Relaxed structures: Zn(0001) on BaO-ended BaZrO3(001) (cubic perovskite structure)

The metal film is strained to fit the substrate, and the learned potential PET-MAD placed it. DFT then relaxed the substrate's upper half and the film's two nearest planes, with the rest of the film rigid.

The interface (10 Ba, 30 O, 60 Zn and 10 Zr atoms), relaxed in r2SCAN+rVV10:
110
Lattice="4.1933 8.3866 0 -8.3866 4.1933 0 0 0 27.3875" pbc="T T F"
O -4.193 2.097 5.503
Zr -2.096 2.097 5.516
O 0 2.097 5.503
O -6.29 4.193 5.5
O -2.097 4.193 5.5
O 2.097 4.193 5.5
Zr -6.29 6.29 5.516
O -4.193 6.29 5.503
Zr -2.096 6.29 5.516
O 0 6.29 5.503
Zr 2.097 6.29 5.516
O -2.097 8.386 5.5
O 2.096 8.386 5.5
O -4.194 10.483 5.503
Zr -2.096 10.483 5.516
Ba 0 0 7.491
O -2.097 2.097 7.491
Ba -4.193 4.193 7.491
Ba 0 4.193 7.491
O -6.29 6.29 7.491
O -2.097 6.29 7.491
O 2.097 6.29 7.491
Ba -4.193 8.387 7.491
Ba 0 8.387 7.491
O -2.097 10.483 7.491
O -6.288 8.387 9.546
O 0.008 2.079 9.641
O -2.108 4.164 9.631
Zr -6.27 6.312 9.64
O -4.192 6.296 9.572
Zr -2.095 6.29 9.631
O 0.003 6.285 9.573
Zr 2.082 6.269 9.64
O -2.081 8.417 9.634
O -4.197 10.502 9.641
O -4.191 2.096 9.706
Zr -2.103 2.076 9.655
O -6.272 4.213 9.655
O 2.083 8.368 9.656
Zr -2.086 10.506 9.655
Ba -8.385 4.192 11.549
Ba -0.067 4.186 11.54
Ba -4.118 8.397 11.54
Ba -4.135 4.27 11.644
O -2.094 6.288 11.615
Ba -0.049 8.309 11.642
O -1.993 2.019 11.744
O 1.987 6.146 11.719
O -6.169 6.438 11.719
O -2.192 10.567 11.745
Zn 1.814 5.779 13.74
Zn -5.99 6.803 13.738
Zn -1.835 1.858 13.766
Zn -2.334 10.725 13.768
Zn -0.722 6.067 14.677
Zn -3.443 6.523 14.683
Zn -4.179 2.106 14.812
Zn 0.167 3.609 14.788
Zn -5.191 4.511 14.836
Zn -7.703 5.239 14.8
Zn 3.531 7.347 14.797
Zn 1.022 8.077 14.834
Zn -4.339 8.982 14.8
Zn -2.466 4.112 14.85
Zn -1.696 8.478 14.852
Zn -0.192 2.059 17.135
Zn -2.692 2.584 17.113
Zn -5.228 3.142 17.147
Zn 1.514 3.999 17.117
Zn -1.001 4.55 17.083
Zn -3.568 5.123 17.109
Zn -6.073 5.689 17.073
Zn 0.673 6.498 17.115
Zn -1.859 7.04 17.114
Zn -4.388 7.625 17.107
Zn 2.354 8.462 17.125
Zn -0.182 9.023 17.094
Zn -2.712 9.597 17.122
Zn -5.217 10.127 17.096
Zn -3.529 12.103 17.055
Zn -1.591 1.565 19.481
Zn -4.107 2.125 19.481
Zn 0.086 3.522 19.481
Zn -2.43 4.081 19.481
Zn -4.946 4.641 19.481
Zn -7.462 5.2 19.481
Zn 1.764 5.479 19.481
Zn -0.752 6.038 19.481
Zn -3.268 6.597 19.481
Zn -5.784 7.156 19.481
Zn 3.441 7.436 19.481
Zn 0.925 7.995 19.481
Zn -1.591 8.554 19.481
Zn -4.107 9.113 19.481
Zn -2.43 11.07 19.481
Zn -0.193 2.031 21.851
Zn -2.709 2.59 21.851
Zn -5.225 3.15 21.851
Zn 1.484 3.988 21.851
Zn -1.032 4.547 21.851
Zn -3.548 5.106 21.851
Zn -6.064 5.666 21.851
Zn 0.645 6.504 21.851
Zn -1.871 7.063 21.851
Zn -4.387 7.622 21.851
Zn 2.323 8.461 21.851
Zn -0.193 9.02 21.851
Zn -2.709 9.579 21.851
Zn -5.225 10.138 21.851
Zn -3.548 12.095 21.851

The substrate's slab alone (10 Ba, 30 O and 10 Zr atoms), relaxed in r2SCAN+rVV10:
50
Lattice="4.1933 8.3866 0 -8.3866 4.1933 0 0 0 27.3875" pbc="T T F"
O -4.193 2.097 5.503
Zr -2.096 2.097 5.516
O 0 2.097 5.503
O -6.29 4.193 5.5
O -2.097 4.193 5.5
O 2.097 4.193 5.5
Zr -6.29 6.29 5.516
O -4.193 6.29 5.503
Zr -2.096 6.29 5.516
O 0 6.29 5.503
Zr 2.097 6.29 5.516
O -2.097 8.386 5.5
O 2.096 8.386 5.5
O -4.194 10.483 5.503
Zr -2.096 10.483 5.516
Ba 0 0 7.491
O -2.097 2.097 7.491
Ba -4.193 4.193 7.491
Ba 0 4.193 7.491
O -6.29 6.29 7.491
O -2.097 6.29 7.491
O 2.097 6.29 7.491
Ba -4.193 8.387 7.491
Ba 0 8.387 7.491
O -2.097 10.483 7.491
O 0 2.095 9.643
O -6.29 4.193 9.643
O -2.096 4.193 9.643
O 2.097 4.193 9.643
O -4.193 6.288 9.643
O 0 6.288 9.643
O -2.096 8.386 9.643
O 2.097 8.386 9.643
O -4.193 10.482 9.643
O 0 10.482 9.643
Zr -2.098 2.1 9.67
Zr -6.291 6.294 9.67
Zr -2.098 6.294 9.67
Zr 2.095 6.294 9.67
Zr -2.098 10.487 9.67
Ba -0.007 0.018 11.555
Ba -4.2 4.212 11.555
Ba -0.007 4.212 11.555
Ba -4.2 8.405 11.555
Ba -0.007 8.405 11.555
O -2.091 2.08 11.696
O -6.284 6.274 11.696
O -2.091 6.274 11.696
O 2.103 6.274 11.696
O -2.091 10.467 11.696

The strained film alone (60 Zn atoms), relaxed in r2SCAN+rVV10:
60
Lattice="4.1933 8.3866 0 -8.3866 4.1933 0 0 0 27.3875" pbc="T T F"
Zn -1.667 1.393 13.768
Zn 0.01 3.35 13.768
Zn -2.506 3.909 13.768
Zn -5.022 4.468 13.768
Zn -7.538 5.027 13.768
Zn 1.687 5.306 13.768
Zn -0.829 5.866 13.768
Zn -3.345 6.425 13.768
Zn -5.86 6.984 13.768
Zn 3.365 7.263 13.768
Zn 0.849 7.822 13.768
Zn -1.667 8.382 13.768
Zn -4.183 8.941 13.768
Zn 0.01 10.338 13.768
Zn -2.506 10.898 13.768
Zn -0.248 1.865 16.215
Zn -2.764 2.424 16.215
Zn -5.28 2.984 16.215
Zn 1.429 3.822 16.215
Zn -1.087 4.381 16.215
Zn -3.603 4.94 16.215
Zn -6.119 5.5 16.215
Zn 0.59 6.338 16.215
Zn -1.926 6.897 16.215
Zn -4.442 7.456 16.215
Zn 2.267 8.295 16.215
Zn -0.248 8.854 16.215
Zn -2.764 9.413 16.215
Zn -5.28 9.972 16.215
Zn -3.603 11.929 16.215
Zn -1.649 1.398 18.596
Zn 0.029 3.355 18.596
Zn -2.487 3.914 18.596
Zn -5.003 4.473 18.596
Zn -7.519 5.032 18.596
Zn 1.706 5.312 18.596
Zn -0.81 5.871 18.596
Zn -3.326 6.43 18.596
Zn -5.842 6.989 18.596
Zn 3.383 7.269 18.596
Zn 0.867 7.828 18.596
Zn -1.649 8.387 18.596
Zn -4.165 8.946 18.596
Zn 0.029 10.344 18.596
Zn -2.487 10.903 18.596
Zn -0.251 1.864 20.966
Zn -2.767 2.423 20.966
Zn -5.283 2.982 20.966
Zn 1.426 3.821 20.966
Zn -1.09 4.38 20.966
Zn -3.606 4.939 20.966
Zn -6.122 5.498 20.966
Zn 0.588 6.337 20.966
Zn -1.928 6.896 20.966
Zn -4.444 7.455 20.966
Zn 2.265 8.294 20.966
Zn -0.251 8.853 20.966
Zn -2.767 9.412 20.966
Zn -5.283 9.971 20.966
Zn -3.606 11.928 20.966
